Relaxed structures: P63/mmc Al5C3N(0001) on I-42d CuInSe2(101)

8 cells of Al5C3N(0001) on 2 of CuInSe2(101), with [1-100] along [010]; the film is strained by +0.5% and −2.4% in the plane and +0.5% along its normal. The learned potential PET-MAD placed the film on the substrate, for up to three pairs of terminations. DFT then relaxed up to 6 Å on each side of the interface, with the rest of the substrate held and the rest of the film rigid, and the same atoms of each slab alone.

The interface (80 Al, 48 C, 20 Cu, 20 In, 16 N and 40 Se atoms), relaxed in r2SCAN+rVV10:
224
Lattice="5.7861 0 0 0 12.9748 0 0 0 60.48" pbc="T T F"
Se 1.385 5.8 7.205
Se 4.278 12.288 7.205
Se 4.601 3.359 8.374
Se 1.708 9.846 8.374
In 3.33 1.174 8.581
In 0.437 7.661 8.581
In 2.916 5.156 9.148
In 0.023 11.643 9.148
Se 1.32 0.78 10.109
Se 4.214 7.267 10.109
Cu 5.642 2.715 10.431
Cu 2.749 9.202 10.431
Se 1.292 4.567 11.143
Se 4.185 11.055 11.143
Cu 2.911 0.029 11.772
Cu 0.018 6.517 11.772
Se 4.328 1.921 12.3
Se 1.435 8.408 12.3
In 2.893 3.944 13.094
In 0 10.431 13.094
Se 4.514 5.888 13.742
Se 1.621 12.376 13.742
In 0 1.345 14.389
In 2.893 7.833 14.389
Se 1.446 3.368 15.193
Se 4.34 9.855 15.193
Cu 0 5.234 15.684
Cu 2.893 11.721 15.684
Se 4.165 0.691 16.331
Se 1.272 7.178 16.331
Cu 2.893 2.635 16.979
Cu 0 9.123 16.979
Se 4.34 4.502 17.47
Se 1.446 10.989 17.47
In 0 0.037 18.273
In 2.893 6.524 18.273
Se 1.621 1.981 18.921
Se 4.514 8.469 18.921
In 0 3.926 19.568
In 2.893 10.413 19.568
Se 1.446 5.948 20.372
Se 4.34 12.435 20.372
Cu 2.893 1.327 20.863
Cu 0 7.814 20.863
Se 4.165 3.271 21.51
Se 1.272 9.759 21.51
Cu 2.893 5.216 22.157
Cu 0 11.703 22.157
Se 1.446 0.595 22.648
Se 4.34 7.082 22.648
In 0 2.617 23.452
In 2.893 9.104 23.452
Se 1.621 4.561 24.099
Se 4.514 11.049 24.099
In 2.893 0.018 24.747
In 0 6.506 24.747
Se 4.34 2.041 25.551
Se 1.446 8.528 25.551
Cu 2.893 3.907 26.042
Cu 0 10.395 26.042
Se 4.165 5.851 26.689
Se 1.272 12.339 26.689
Cu 0.014 1.305 27.314
Cu 2.896 7.804 27.341
Se 1.408 3.211 27.762
Se 4.364 9.654 27.832
In 2.887 11.644 28.613
In 5.756 5.186 28.658
Se 4.418 0.697 29.181
Se 1.56 7.148 29.254
In 2.866 2.696 29.844
In 5.716 9.062 30.02
Se 1.391 11.151 30.717
Cu 0.244 0.206 30.756
Cu 3.233 6.64 30.82
Se 4.385 4.597 30.854
Se 1.447 1.911 31.769
Se 3.992 8.6 31.84
Cu 5.484 3.309 32.563
Cu 2.71 10.684 32.612
Al 1.707 2.935 34.3
Al 4.542 7.879 34.261
Al 4.521 1.334 34.412
Al 4.491 4.679 34.39
Al 1.634 6.221 34.414
Al 4.623 11.079 34.423
Al 1.659 12.743 34.366
Al 1.611 9.378 34.48
C 5.519 3.002 34.572
C 2.651 11.069 34.567
C 2.602 4.59 34.657
C 5.519 6.258 34.654
C 2.647 7.812 34.715
C 5.55 12.723 34.659
C 2.655 1.335 34.753
C 5.533 9.463 34.751
Al 5.516 3.013 36.54
Al 2.621 1.362 36.644
Al 2.599 4.596 36.586
Al 5.5 6.257 36.579
Al 2.645 7.823 36.62
Al 5.502 9.451 36.643
Al 2.634 11.087 36.555
Al 5.53 12.717 36.599
C 4.584 1.375 37.59
C 1.652 2.986 37.59
C 4.565 4.605 37.579
C 1.671 6.22 37.613
C 4.567 7.846 37.635
C 1.689 9.48 37.598
C 4.551 11.1 37.586
C 1.676 12.697 37.59
Al 0.701 1.383 38.592
Al 3.638 2.997 38.59
Al 0.718 4.608 38.591
Al 3.618 6.219 38.598
Al 0.725 7.832 38.6
Al 3.601 9.476 38.6
Al 0.748 11.096 38.594
Al 3.617 12.698 38.593
C 0.713 1.362 40.511
C 3.606 2.984 40.511
C 0.713 4.606 40.511
C 3.606 6.228 40.511
C 0.713 7.849 40.511
C 3.606 9.471 40.511
C 0.713 11.093 40.511
C 3.606 12.715 40.511
Al 4.594 1.362 40.809
Al 1.701 2.984 40.809
Al 4.594 4.606 40.809
Al 1.701 6.228 40.809
Al 4.594 7.849 40.809
Al 1.701 9.471 40.809
Al 4.594 11.093 40.809
Al 1.701 12.715 40.809
Al 0.715 1.363 42.812
N 4.595 1.362 42.812
N 1.702 2.984 42.812
Al 3.608 2.984 42.812
Al 0.715 4.606 42.812
N 4.595 4.606 42.812
N 1.702 6.228 42.812
Al 3.608 6.228 42.812
Al 0.715 7.85 42.812
N 4.595 7.849 42.812
N 1.702 9.471 42.812
Al 3.608 9.472 42.812
Al 0.715 11.094 42.812
N 4.595 11.093 42.812
N 1.702 12.715 42.812
Al 3.608 12.715 42.812
Al 4.594 1.362 44.815
Al 1.701 2.984 44.815
Al 4.594 4.606 44.815
Al 1.701 6.227 44.815
Al 4.594 7.849 44.815
Al 1.701 9.471 44.815
Al 4.594 11.093 44.815
Al 1.701 12.715 44.815
C 0.713 1.362 45.115
C 3.606 2.983 45.115
C 0.713 4.605 45.115
C 3.606 6.227 45.115
C 0.713 7.849 45.115
C 3.606 9.471 45.115
C 0.713 11.093 45.115
C 3.606 12.714 45.115
Al 0.728 1.362 47.032
Al 3.621 2.984 47.032
Al 0.728 4.606 47.032
Al 3.621 6.228 47.032
Al 0.728 7.85 47.032
Al 3.621 9.472 47.032
Al 0.728 11.093 47.032
Al 3.621 12.715 47.032
C 4.574 1.362 48.029
C 1.681 2.984 48.029
C 4.574 4.606 48.029
C 1.681 6.228 48.029
C 4.574 7.849 48.029
C 1.681 9.471 48.029
C 4.574 11.093 48.029
C 1.681 12.715 48.029
Al 2.631 1.362 49.022
Al 5.524 2.984 49.022
Al 2.631 4.606 49.022
Al 5.524 6.228 49.022
Al 2.631 7.85 49.022
Al 5.524 9.472 49.022
Al 2.631 11.093 49.022
Al 5.524 12.715 49.022
C 2.64 1.358 50.93
C 5.533 2.98 50.93
C 2.64 4.602 50.93
C 5.533 6.224 50.93
C 2.64 7.846 50.93
C 5.533 9.468 50.93
C 2.64 11.089 50.93
C 5.533 12.711 50.93
Al 4.545 1.359 51.255
Al 1.652 2.981 51.255
Al 4.545 4.603 51.255
Al 1.652 6.224 51.255
Al 4.545 7.846 51.255
Al 1.652 9.468 51.255
Al 4.545 11.09 51.255
Al 1.652 12.712 51.255
Al 2.632 1.359 53.156
Al 5.525 2.981 53.156
Al 2.632 4.603 53.156
Al 5.525 6.224 53.156
Al 2.632 7.846 53.156
Al 5.525 9.468 53.156
Al 2.632 11.09 53.156
Al 5.525 12.712 53.156
N 4.542 1.359 53.295
N 1.649 2.981 53.295
N 4.542 4.603 53.295
N 1.649 6.224 53.295
N 4.542 7.846 53.295
N 1.649 9.468 53.295
N 4.542 11.09 53.295
N 1.649 12.712 53.295

The strained slab of P63/mmc Al5C3N(0001) alone (80 Al, 48 C and 16 N atoms), relaxed in r2SCAN+rVV10:
144
Lattice="5.7861 0 0 0 12.9748 0 0 0 32" pbc="T T F"
Al 4.538 1.364 6.571
Al 1.645 2.986 6.571
Al 4.538 4.608 6.571
Al 1.645 6.23 6.571
Al 4.538 7.852 6.571
Al 1.645 9.474 6.571
Al 4.538 11.095 6.571
Al 1.645 12.717 6.571
C 2.631 1.364 6.81
C 5.524 2.986 6.81
C 2.631 4.608 6.81
C 5.524 6.23 6.81
C 2.631 7.852 6.81
C 5.524 9.474 6.81
C 2.631 11.096 6.81
C 5.524 12.717 6.81
Al 2.616 1.365 8.745
Al 5.509 2.987 8.745
Al 2.616 4.609 8.745
Al 5.509 6.231 8.745
Al 2.616 7.853 8.745
Al 5.509 9.475 8.745
Al 2.616 11.096 8.745
Al 5.509 12.718 8.745
C 4.56 1.365 9.749
C 1.667 2.987 9.749
C 4.56 4.609 9.749
C 1.667 6.231 9.749
C 4.56 7.853 9.749
C 1.667 9.475 9.749
C 4.56 11.097 9.749
C 1.667 12.718 9.749
Al 0.718 1.366 10.745
Al 3.611 2.988 10.746
Al 0.718 4.609 10.746
Al 3.611 6.231 10.745
Al 0.718 7.853 10.746
Al 3.611 9.475 10.745
Al 0.718 11.097 10.746
Al 3.611 12.719 10.746
C 0.707 1.367 12.662
C 3.6 2.989 12.662
C 0.707 4.611 12.662
C 3.6 6.233 12.662
C 0.707 7.855 12.662
C 3.6 9.476 12.662
C 0.707 11.098 12.662
C 3.6 12.72 12.662
Al 4.588 1.367 12.96
Al 1.695 2.989 12.96
Al 4.588 4.611 12.96
Al 1.695 6.233 12.96
Al 4.588 7.855 12.96
Al 1.695 9.476 12.96
Al 4.588 11.098 12.96
Al 1.695 12.72 12.96
Al 0.709 1.368 14.963
N 4.589 1.367 14.963
N 1.696 2.989 14.963
Al 3.602 2.99 14.963
Al 0.709 4.612 14.963
N 4.589 4.611 14.963
N 1.696 6.233 14.963
Al 3.602 6.233 14.963
Al 0.709 7.855 14.963
N 4.589 7.855 14.963
N 1.696 9.477 14.963
Al 3.602 9.477 14.963
Al 0.709 11.099 14.963
N 4.589 11.098 14.963
N 1.696 12.72 14.963
Al 3.602 12.721 14.963
Al 4.588 1.367 16.965
Al 1.695 2.989 16.965
Al 4.588 4.611 16.965
Al 1.695 6.233 16.965
Al 4.588 7.854 16.965
Al 1.695 9.476 16.965
Al 4.588 11.098 16.965
Al 1.695 12.72 16.965
C 0.707 1.367 17.266
C 3.6 2.989 17.266
C 0.707 4.611 17.266
C 3.6 6.232 17.266
C 0.707 7.854 17.266
C 3.6 9.476 17.266
C 0.707 11.098 17.266
C 3.6 12.72 17.266
Al 0.722 1.368 19.183
Al 3.615 2.99 19.183
Al 0.722 4.611 19.183
Al 3.615 6.233 19.183
Al 0.722 7.855 19.183
Al 3.615 9.477 19.183
Al 0.722 11.099 19.183
Al 3.615 12.72 19.183
C 4.568 1.367 20.18
C 1.675 2.989 20.18
C 4.568 4.611 20.18
C 1.675 6.233 20.18
C 4.568 7.855 20.18
C 1.675 9.477 20.18
C 4.568 11.098 20.18
C 1.675 12.72 20.18
Al 2.625 1.368 21.172
Al 5.518 2.989 21.172
Al 2.625 4.611 21.172
Al 5.518 6.233 21.172
Al 2.625 7.855 21.172
Al 5.518 9.477 21.172
Al 2.625 11.099 21.172
Al 5.518 12.72 21.172
C 2.634 1.364 23.081
C 5.527 2.986 23.081
C 2.634 4.607 23.081
C 5.527 6.229 23.081
C 2.634 7.851 23.081
C 5.527 9.473 23.081
C 2.634 11.095 23.081
C 5.527 12.717 23.081
Al 4.539 1.364 23.406
Al 1.646 2.986 23.406
Al 4.539 4.608 23.406
Al 1.646 6.23 23.406
Al 4.539 7.852 23.406
Al 1.646 9.473 23.406
Al 4.539 11.095 23.406
Al 1.646 12.717 23.406
Al 2.626 1.364 25.307
Al 5.519 2.986 25.307
Al 2.626 4.608 25.307
Al 5.519 6.23 25.307
Al 2.626 7.852 25.307
Al 5.519 9.474 25.307
Al 2.626 11.095 25.307
Al 5.519 12.717 25.307
N 4.536 1.364 25.446
N 1.643 2.986 25.446
N 4.536 4.608 25.446
N 1.643 6.23 25.446
N 4.536 7.852 25.446
N 1.643 9.473 25.446
N 4.536 11.095 25.446
N 1.643 12.717 25.446

The interface (80 Al, 48 C, 20 Cu, 20 In, 16 N and 40 Se atoms), relaxed in r2SCAN+rVV10:
224
Lattice="5.7861 0 0 0 12.9748 0 0 0 60.48" pbc="T T F"
Se 1.385 5.8 7.145
Se 4.278 12.288 7.145
Se 4.601 3.359 8.313
Se 1.708 9.846 8.313
In 3.33 1.174 8.521
In 0.437 7.661 8.521
In 2.916 5.156 9.088
In 0.023 11.643 9.088
Se 1.32 0.78 10.048
Se 4.214 7.267 10.048
Cu 5.642 2.715 10.37
Cu 2.749 9.202 10.37
Se 1.292 4.567 11.083
Se 4.185 11.055 11.083
Cu 2.911 0.029 11.712
Cu 0.018 6.517 11.712
Se 4.328 1.921 12.239
Se 1.435 8.408 12.239
In 2.893 3.944 13.034
In 0 10.431 13.034
Se 4.514 5.888 13.681
Se 1.621 12.376 13.681
In 0 1.345 14.329
In 2.893 7.833 14.329
Se 1.446 3.368 15.132
Se 4.34 9.855 15.132
Cu 0 5.234 15.623
Cu 2.893 11.721 15.623
Se 4.165 0.691 16.271
Se 1.272 7.178 16.271
Cu 2.893 2.635 16.918
Cu 0 9.123 16.918
Se 4.34 4.502 17.409
Se 1.446 10.989 17.409
In 0 0.037 18.213
In 2.893 6.524 18.213
Se 1.621 1.981 18.86
Se 4.514 8.469 18.86
In 0 3.926 19.508
In 2.893 10.413 19.508
Se 1.446 5.948 20.311
Se 4.34 12.435 20.311
Cu 2.893 1.327 20.802
Cu 0 7.814 20.802
Se 4.165 3.271 21.45
Se 1.272 9.759 21.45
Cu 2.893 5.216 22.097
Cu 0 11.703 22.097
Se 1.446 0.595 22.588
Se 4.34 7.082 22.588
In 0 2.617 23.392
In 2.893 9.104 23.392
Se 1.621 4.561 24.039
Se 4.514 11.049 24.039
In 2.893 0.018 24.686
In 0 6.506 24.686
Se 4.34 2.041 25.49
Se 1.446 8.528 25.49
Cu 2.893 3.907 25.981
Cu 0 10.395 25.981
Se 4.165 5.851 26.628
Se 1.272 12.339 26.628
Cu 0.018 1.323 27.263
Cu 2.906 7.794 27.253
Se 4.314 9.688 27.712
Se 1.466 3.177 27.78
In 5.774 5.169 28.564
In 2.853 11.649 28.595
Se 4.436 0.661 29.149
Se 1.542 7.177 29.131
In 5.743 9.146 29.815
In 2.872 2.608 29.929
Cu 0.295 0.15 30.706
Se 4.312 4.665 30.694
Cu 3.186 6.716 30.687
Se 1.452 11.098 30.77
Se 1.182 2.025 31.766
Se 4.342 8.413 31.764
Cu 2.593 9.872 32.404
Cu 5.733 3.992 32.467
Al 1.712 1.363 34.159
N 5.617 4.561 34.374
N 2.678 9.455 34.396
N 5.564 11.059 34.441
N 2.68 12.718 34.423
N 5.593 1.309 34.479
N 2.715 2.951 34.499
N 2.726 6.198 34.472
N 5.628 7.791 34.535
Al 4.644 9.409 34.455
Al 1.771 4.572 34.635
Al 4.623 6.202 34.601
Al 1.721 7.794 34.631
Al 1.676 11.114 34.59
Al 4.586 12.684 34.598
Al 4.595 2.905 34.662
Al 5.651 1.303 36.474
Al 2.674 2.892 36.486
Al 5.606 4.553 36.543
Al 2.719 6.199 36.516
Al 5.599 7.827 36.506
Al 2.708 9.473 36.496
Al 5.562 11.052 36.474
Al 2.663 12.75 36.455
C 4.611 2.934 36.793
C 1.725 4.57 36.802
C 4.627 6.178 36.812
C 1.736 7.834 36.809
C 4.595 9.432 36.821
C 1.698 11.084 36.776
C 4.582 12.683 36.79
C 1.704 1.334 36.925
Al 4.617 2.931 38.718
Al 1.736 4.561 38.728
Al 4.626 6.193 38.736
Al 1.735 7.829 38.731
Al 4.614 9.446 38.735
Al 1.72 11.084 38.707
Al 4.605 12.687 38.708
Al 1.719 1.326 38.783
C 5.565 1.331 39.731
C 2.672 2.952 39.731
C 5.565 4.574 39.731
C 2.672 6.196 39.731
C 5.565 7.818 39.731
C 2.672 9.44 39.731
C 5.565 11.062 39.731
C 2.672 12.683 39.731
Al 3.625 1.331 40.727
Al 0.732 2.952 40.727
Al 3.625 4.574 40.727
Al 0.732 6.196 40.727
Al 3.625 7.818 40.727
Al 0.732 9.44 40.727
Al 3.625 11.062 40.727
Al 0.732 12.684 40.727
C 3.639 1.332 42.644
C 0.746 2.954 42.644
C 3.639 4.575 42.644
C 0.746 6.197 42.644
C 3.639 7.819 42.644
C 0.746 9.441 42.644
C 3.639 11.063 42.644
C 0.746 12.685 42.644
Al 5.544 1.332 42.944
Al 2.651 2.954 42.944
Al 5.544 4.576 42.944
Al 2.651 6.198 42.944
Al 5.544 7.819 42.944
Al 2.651 9.441 42.944
Al 5.544 11.063 42.944
Al 2.651 12.685 42.944
Al 3.636 1.331 44.946
N 5.543 1.331 44.947
Al 0.743 2.953 44.946
N 2.65 2.953 44.947
Al 3.636 4.574 44.946
N 5.543 4.575 44.947
Al 0.743 6.196 44.946
N 2.65 6.197 44.947
Al 3.636 7.818 44.946
N 5.543 7.819 44.947
Al 0.743 9.44 44.946
N 2.65 9.44 44.947
Al 3.636 11.062 44.946
N 5.543 11.062 44.947
Al 0.743 12.684 44.946
N 2.65 12.684 44.947
Al 5.543 1.331 46.951
Al 2.651 2.953 46.951
Al 5.543 4.575 46.951
Al 2.651 6.197 46.951
Al 5.543 7.819 46.951
Al 2.651 9.44 46.951
Al 5.543 11.062 46.951
Al 2.651 12.684 46.951
C 3.638 1.331 47.249
C 0.745 2.953 47.249
C 3.638 4.575 47.249
C 0.745 6.197 47.249
C 3.638 7.819 47.249
C 0.745 9.44 47.249
C 3.638 11.062 47.249
C 0.745 12.684 47.249
Al 3.629 1.327 49.163
Al 0.736 2.949 49.163
Al 3.629 4.571 49.163
Al 0.736 6.193 49.163
Al 3.629 7.814 49.163
Al 0.736 9.436 49.163
Al 3.629 11.058 49.163
Al 0.736 12.68 49.163
C 5.571 1.328 50.149
C 2.678 2.95 50.149
C 5.571 4.572 50.149
C 2.678 6.194 50.149
C 5.571 7.815 50.149
C 2.678 9.437 50.149
C 5.571 11.059 50.149
C 2.678 12.681 50.149
Al 1.73 1.328 51.16
Al 4.623 2.95 51.16
Al 1.73 4.572 51.16
Al 4.623 6.193 51.16
Al 1.73 7.815 51.16
Al 4.623 9.437 51.16
Al 1.73 11.059 51.16
Al 4.623 12.681 51.16
C 1.713 1.328 53.101
C 4.606 2.949 53.101
C 1.713 4.571 53.101
C 4.606 6.193 53.101
C 1.713 7.815 53.101
C 4.606 9.437 53.101
C 1.713 11.059 53.101
C 4.606 12.681 53.101
Al 5.594 1.328 53.357
Al 2.701 2.95 53.357
Al 5.594 4.572 53.357
Al 2.701 6.193 53.357
Al 5.594 7.815 53.357
Al 2.701 9.437 53.357
Al 5.594 11.059 53.357
Al 2.701 12.681 53.357

The strained slab of P63/mmc Al5C3N(0001) alone (80 Al, 48 C and 16 N atoms), relaxed in r2SCAN+rVV10:
144
Lattice="5.7861 0 0 0 12.9748 0 0 0 32" pbc="T T F"
N 5.59 1.333 6.556
N 2.697 2.955 6.556
N 5.59 4.577 6.556
N 2.697 6.199 6.556
N 5.59 7.82 6.556
N 2.697 9.443 6.556
N 5.59 11.064 6.556
N 2.697 12.686 6.556
Al 1.713 1.333 6.691
Al 4.606 2.955 6.692
Al 1.713 4.577 6.692
Al 4.606 6.199 6.691
Al 1.713 7.821 6.691
Al 4.606 9.442 6.691
Al 1.713 11.064 6.692
Al 4.606 12.686 6.692
Al 5.589 1.333 8.589
Al 2.696 2.955 8.589
Al 5.589 4.577 8.589
Al 2.696 6.199 8.589
Al 5.589 7.821 8.589
Al 2.696 9.443 8.589
Al 5.589 11.064 8.589
Al 2.696 12.686 8.589
C 1.707 1.333 8.908
C 4.601 2.955 8.908
C 1.707 4.577 8.908
C 4.601 6.199 8.908
C 1.707 7.821 8.908
C 4.601 9.443 8.908
C 1.708 11.064 8.908
C 4.601 12.686 8.908
Al 1.719 1.334 10.822
Al 4.612 2.956 10.822
Al 1.719 4.578 10.822
Al 4.612 6.2 10.822
Al 1.719 7.822 10.822
Al 4.612 9.444 10.822
Al 1.719 11.066 10.822
Al 4.612 12.687 10.822
C 5.559 1.335 11.82
C 2.666 2.957 11.82
C 5.559 4.578 11.82
C 2.666 6.2 11.82
C 5.559 7.822 11.82
C 2.666 9.444 11.82
C 5.559 11.066 11.82
C 2.666 12.688 11.82
Al 3.619 1.335 12.816
Al 0.726 2.957 12.816
Al 3.619 4.579 12.816
Al 0.726 6.2 12.816
Al 3.619 7.822 12.816
Al 0.726 9.444 12.816
Al 3.619 11.066 12.816
Al 0.726 12.688 12.816
C 3.633 1.336 14.733
C 0.74 2.958 14.733
C 3.633 4.58 14.733
C 0.74 6.202 14.733
C 3.633 7.823 14.733
C 0.74 9.445 14.733
C 3.633 11.067 14.733
C 0.74 12.689 14.733
Al 5.539 1.336 15.032
Al 2.646 2.958 15.032
Al 5.539 4.58 15.032
Al 2.646 6.202 15.032
Al 5.539 7.824 15.032
Al 2.646 9.445 15.032
Al 5.539 11.067 15.032
Al 2.646 12.689 15.032
Al 3.63 1.335 17.034
N 5.537 1.335 17.035
Al 0.737 2.957 17.034
N 2.644 2.957 17.035
Al 3.63 4.579 17.034
N 5.537 4.579 17.035
Al 0.737 6.2 17.034
N 2.644 6.201 17.035
Al 3.63 7.822 17.034
N 5.537 7.823 17.035
Al 0.737 9.444 17.034
N 2.644 9.445 17.035
Al 3.63 11.066 17.034
N 5.537 11.067 17.035
Al 0.737 12.688 17.034
N 2.644 12.688 17.035
Al 5.538 1.335 19.039
Al 2.645 2.957 19.039
Al 5.538 4.579 19.039
Al 2.645 6.201 19.039
Al 5.538 7.823 19.039
Al 2.645 9.445 19.039
Al 5.538 11.067 19.039
Al 2.645 12.688 19.039
C 3.632 1.335 19.338
C 0.74 2.957 19.338
C 3.632 4.579 19.338
C 0.74 6.201 19.338
C 3.632 7.823 19.338
C 0.74 9.445 19.338
C 3.632 11.067 19.338
C 0.74 12.688 19.338
Al 3.623 1.331 21.251
Al 0.73 2.953 21.251
Al 3.623 4.575 21.251
Al 0.73 6.197 21.251
Al 3.623 7.819 21.251
Al 0.73 9.441 21.251
Al 3.623 11.062 21.251
Al 0.73 12.684 21.251
C 5.566 1.332 22.237
C 2.672 2.954 22.237
C 5.566 4.576 22.237
C 2.672 6.198 22.237
C 5.566 7.82 22.237
C 2.672 9.441 22.237
C 5.566 11.063 22.237
C 2.672 12.685 22.237
Al 1.724 1.332 23.249
Al 4.617 2.954 23.249
Al 1.724 4.576 23.249
Al 4.617 6.198 23.249
Al 1.724 7.82 23.249
Al 4.617 9.441 23.249
Al 1.724 11.063 23.249
Al 4.617 12.685 23.249
C 1.707 1.332 25.189
C 4.601 2.954 25.189
C 1.707 4.576 25.189
C 4.601 6.197 25.189
C 1.707 7.819 25.189
C 4.601 9.441 25.189
C 1.707 11.063 25.189
C 4.601 12.685 25.189
Al 5.588 1.332 25.446
Al 2.695 2.954 25.446
Al 5.588 4.576 25.446
Al 2.695 6.198 25.446
Al 5.588 7.82 25.446
Al 2.695 9.441 25.446
Al 5.588 11.063 25.446
Al 2.695 12.685 25.446

The interface (80 Al, 48 C, 20 Cu, 20 In, 16 N and 40 Se atoms), relaxed in r2SCAN+rVV10:
224
Lattice="5.7861 0 0 0 12.9748 0 0 0 60.48" pbc="T T F"
Se 1.609 2.059 7.216
Se 4.502 8.546 7.216
Cu 0.001 0.68 7.99
Cu 2.894 7.167 7.99
Cu 0.295 3.376 8.585
Cu 3.188 9.863 8.585
Se 1.304 5.729 8.764
Se 4.197 12.217 8.764
In 2.775 1.387 9.408
In 5.669 7.874 9.408
Se 4.431 3.284 10.223
Se 1.538 9.772 10.223
In 2.871 5.309 10.812
In 5.764 11.796 10.812
Se 1.455 0.802 11.614
Se 4.348 7.289 11.614
Cu 0 2.654 12.106
Cu 2.893 9.141 12.106
Se 1.272 4.598 12.754
Se 4.165 11.085 12.754
Cu 2.893 0.055 13.401
Cu 0 6.542 13.401
Se 4.34 1.922 13.892
Se 1.446 8.409 13.892
In 2.893 3.944 14.696
In 0 10.431 14.696
Se 4.514 5.888 15.343
Se 1.621 12.376 15.343
In 0 1.345 15.99
In 2.893 7.833 15.99
Se 1.446 3.368 16.794
Se 4.34 9.855 16.794
Cu 0 5.234 17.285
Cu 2.893 11.721 17.285
Se 4.165 0.691 17.932
Se 1.272 7.178 17.932
Cu 2.893 2.635 18.58
Cu 0 9.123 18.58
Se 4.34 4.502 19.071
Se 1.446 10.989 19.071
In 0 0.037 19.875
In 2.893 6.524 19.875
Se 1.621 1.981 20.522
Se 4.514 8.469 20.522
In 0 3.926 21.169
In 2.893 10.413 21.169
Se 1.446 5.948 21.973
Se 4.34 12.435 21.973
Cu 2.893 1.327 22.464
Cu 0 7.814 22.464
Se 4.165 3.271 23.111
Se 1.272 9.759 23.111
Cu 2.893 5.216 23.759
Cu 0 11.703 23.759
Se 1.446 0.595 24.25
Se 4.34 7.082 24.25
In 0 2.617 25.053
In 2.893 9.104 25.053
Se 1.621 4.561 25.701
Se 4.514 11.049 25.701
In 2.893 0.018 26.348
In 0 6.506 26.348
Se 4.323 2.03 27.142
Se 1.436 8.535 27.165
Cu 2.915 3.924 27.666
Cu 5.713 10.36 27.733
Se 1.294 12.314 28.243
Se 4.133 5.917 28.259
Cu 5.664 1.16 28.977
Cu 2.784 7.821 29.036
Se 1.195 3.21 29.212
Se 4.412 9.515 29.622
In 2.991 11.607 30.126
In 0.096 5.415 30.162
In 3.236 2.691 30.608
Se 4.537 0.576 31.007
Se 1.658 7.226 31.078
Se 1.103 11.485 31.821
Se 4.099 4.701 31.862
In 0.031 9.105 31.943
Al 1.657 12.016 34.24
Al 4.563 0.686 34.348
Al 4.578 3.932 34.268
C 5.553 8.805 34.328
Al 1.67 2.293 34.403
Al 1.687 5.526 34.398
Al 4.552 7.1 34.366
Al 1.77 8.775 34.427
Al 4.518 10.503 34.441
C 2.653 0.661 34.614
C 5.548 2.308 34.631
C 2.666 3.909 34.666
C 5.582 5.55 34.69
C 2.677 7.144 34.693
C 2.652 10.413 34.719
C 5.552 12.054 34.71
Al 2.634 0.667 36.545
Al 5.535 8.796 36.536
Al 5.522 2.31 36.558
Al 2.654 3.907 36.581
Al 5.545 5.522 36.596
Al 2.648 7.144 36.609
Al 2.626 10.441 36.617
Al 5.553 12.071 36.607
C 1.653 8.787 37.541
C 4.587 0.687 37.602
C 1.698 2.297 37.588
C 4.591 3.925 37.601
C 1.703 5.544 37.611
C 4.598 7.192 37.555
C 4.601 10.392 37.564
C 1.698 12.037 37.613
Al 0.754 0.699 38.585
Al 3.64 2.292 38.581
Al 0.75 3.911 38.583
Al 3.627 5.52 38.583
Al 0.738 7.172 38.579
Al 3.673 8.792 38.575
Al 0.73 10.409 38.582
Al 3.628 12.065 38.582
C 0.735 0.681 40.498
C 3.628 2.303 40.498
C 0.735 3.925 40.498
C 3.628 5.547 40.498
C 0.735 7.168 40.498
C 3.628 8.79 40.498
C 0.735 10.412 40.498
C 3.628 12.034 40.498
Al 4.616 0.681 40.796
Al 1.723 2.303 40.796
Al 4.616 3.925 40.796
Al 1.723 5.547 40.796
Al 4.616 7.168 40.796
Al 1.723 8.79 40.796
Al 4.616 10.412 40.796
Al 1.723 12.034 40.796
Al 0.737 0.681 42.799
N 4.617 0.681 42.799
N 1.724 2.303 42.799
Al 3.63 2.303 42.799
Al 0.737 3.925 42.799
N 4.617 3.925 42.799
N 1.724 5.547 42.799
Al 3.63 5.547 42.799
Al 0.737 7.169 42.799
N 4.617 7.168 42.799
N 1.724 8.79 42.799
Al 3.63 8.791 42.799
Al 0.737 10.413 42.799
N 4.617 10.412 42.799
N 1.724 12.034 42.799
Al 3.63 12.034 42.799
Al 4.616 0.681 44.801
Al 1.723 2.303 44.801
Al 4.616 3.925 44.801
Al 1.723 5.546 44.801
Al 4.616 7.168 44.801
Al 1.723 8.79 44.801
Al 4.616 10.412 44.801
Al 1.723 12.034 44.801
C 0.735 0.681 45.102
C 3.628 2.302 45.102
C 0.735 3.924 45.102
C 3.628 5.546 45.102
C 0.735 7.168 45.102
C 3.628 8.79 45.102
C 0.735 10.412 45.102
C 3.628 12.034 45.102
Al 0.75 0.681 47.019
Al 3.643 2.303 47.019
Al 0.75 3.925 47.019
Al 3.643 5.547 47.019
Al 0.75 7.169 47.019
Al 3.643 8.791 47.019
Al 0.75 10.412 47.019
Al 3.643 12.034 47.019
C 4.596 0.681 48.016
C 1.703 2.303 48.016
C 4.596 3.925 48.016
C 1.703 5.547 48.016
C 4.596 7.168 48.016
C 1.703 8.79 48.016
C 4.596 10.412 48.016
C 1.703 12.034 48.016
Al 2.653 0.681 49.008
Al 5.546 2.303 49.008
Al 2.653 3.925 49.008
Al 5.546 5.547 49.008
Al 2.653 7.169 49.008
Al 5.546 8.79 49.008
Al 2.653 10.412 49.008
Al 5.546 12.034 49.008
C 2.662 0.677 50.917
C 5.555 2.299 50.917
C 2.662 3.921 50.917
C 5.555 5.543 50.917
C 2.662 7.165 50.917
C 5.555 8.787 50.917
C 2.662 10.409 50.917
C 5.555 12.03 50.917
Al 4.567 0.678 51.242
Al 1.674 2.3 51.242
Al 4.567 3.922 51.242
Al 1.674 5.543 51.242
Al 4.567 7.165 51.242
Al 1.674 8.787 51.242
Al 4.567 10.409 51.242
Al 1.674 12.031 51.242
Al 2.654 0.678 53.143
Al 5.547 2.3 53.143
Al 2.654 3.922 53.143
Al 5.547 5.544 53.143
Al 2.654 7.165 53.143
Al 5.547 8.787 53.143
Al 2.654 10.409 53.143
Al 5.547 12.031 53.143
N 4.564 0.678 53.282
N 1.671 2.3 53.282
N 4.564 3.922 53.282
N 1.671 5.543 53.282
N 4.564 7.165 53.282
N 1.671 8.787 53.282
N 4.564 10.409 53.282
N 1.671 12.031 53.282
